Relaxed structures from a DFT study of the aqueous cleavage of the Si-O bond of Si(OH)2(O⁻)-OSiH3 (a cluster model of SiO2 in an alkali) by acid hydrolysis with H3O⁺; 3 further explicit waters

They can include metastable forms and fragments. Learned potentials proposed many of the starting structures.

The reactants' complex (14 H, 8 O and 2 Si atoms, singlet), relaxed in B3LYP-D4 in a continuum of water:
24
pbc="F F F"
O -0.539 1.418 0.051
Si 0.018 0.503 1.289
O 1.587 0.089 1.088
O -0.927 -0.817 1.514
O -0.04 1.4 2.637
Si -0.794 2.55 3.538
O 1.924 -1.565 -1.051
O -1.287 -0.1 -2.095
O 1.265 0.028 -3.145
O -0.66 -2.388 -0.715
H 1.799 -0.515 0.332
H -0.918 -1.488 0.789
H -1.973 3.081 2.812
H 0.163 3.648 3.808
H -1.229 1.945 4.819
H 1.812 -0.996 -1.858
H 2.736 -2.077 -1.186
H -0.868 0.943 -0.753
H -1.251 -1.009 -1.711
H -2.148 -0.017 -2.53
H 0.315 0.078 -2.887
H 1.6 0.932 -3.049
H 0.314 -2.322 -0.869
H -0.899 -3.32 -0.829

The products' complex (14 H, 8 O and 2 Si atoms, singlet), relaxed in B3LYP-D4 in a continuum of water:
24
pbc="F F F"
O 1.932 0.665 -0.042
Si 1.999 -0.981 0.124
O 1.174 -1.433 1.455
O 3.528 -1.547 0.266
O -1.157 -0.143 1.685
Si -1.234 1.467 2.063
O -2.592 -1.087 -0.31
O 1.477 -1.606 -1.279
O 0.125 1.889 -1.776
O -0.8 -0.584 -2.306
H 0.298 -0.988 1.603
H 3.965 -1.501 1.128
H -1.446 2.285 0.843
H 0.06 1.819 2.693
H -2.339 1.738 3.017
H -2.723 -2.045 -0.235
H -1.998 -0.964 -1.093
H -1.003 -0.734 -3.242
H 0.636 -1.275 -1.69
H -0.557 0.377 -2.22
H -1.739 -0.51 0.951
H 0.782 1.546 -1.129
H -0.505 2.4 -1.244
H 2.113 1.214 0.737

An intermediate (14 H, 8 O and 2 Si atoms, singlet), relaxed in B3LYP-D4 in a continuum of water:
24
pbc="F F F"
O 0.465 1.068 0.445
Si -0.877 0.723 -0.488
O -1.105 -0.863 -0.97
O -1.624 1.924 -1.361
O -1.96 0.674 0.816
Si -2.029 1.158 2.376
O 1.491 -1.038 1.994
O 0.422 0.813 -2.045
O 1.088 -2.538 -0.321
O 2.409 -0.899 -2.024
H -1.809 -1.293 -0.46
H -2.441 2.237 -0.947
H -3.423 0.981 2.852
H -1.128 0.35 3.238
H -1.656 2.59 2.519
H 1.143 -0.237 1.54
H 1.263 1.355 -0.023
H 2.414 -0.825 2.201
H 1.174 0.137 -2.091
H -0.003 0.823 -2.917
H 1.312 -2.126 0.546
H 0.264 -2.073 -0.581
H 2.034 -1.602 -1.429
H 2.576 -1.338 -2.872

An intermediate (14 H, 8 O and 2 Si atoms, singlet), relaxed in B3LYP-D4 in a continuum of water:
24
pbc="F F F"
O 0.996 1.368 0.151
Si -0.582 1.03 -0.446
O -1.082 -0.596 -0.377
O -1.494 2.294 -1.085
O -1.246 1.296 1.159
Si -2.215 0.479 2.178
O 0.64 -2.206 1.06
O 0.088 0.715 -2.054
O 2.496 -0.727 0.052
O 2.064 -0.998 -2.43
H -0.981 -1.057 -1.223
H -2.019 2.74 -0.405
H -3.505 0.083 1.549
H -1.574 -0.754 2.712
H -2.527 1.36 3.335
H 0.514 -2.118 2.017
H 0.96 1.65 1.078
H -0.089 -1.676 0.649
H 1.276 -0.375 -2.37
H 0.292 1.52 -2.549
H 1.993 0.166 0.124
H 1.868 -1.387 0.521
H 2.424 -0.948 -0.96
H 1.702 -1.861 -2.686
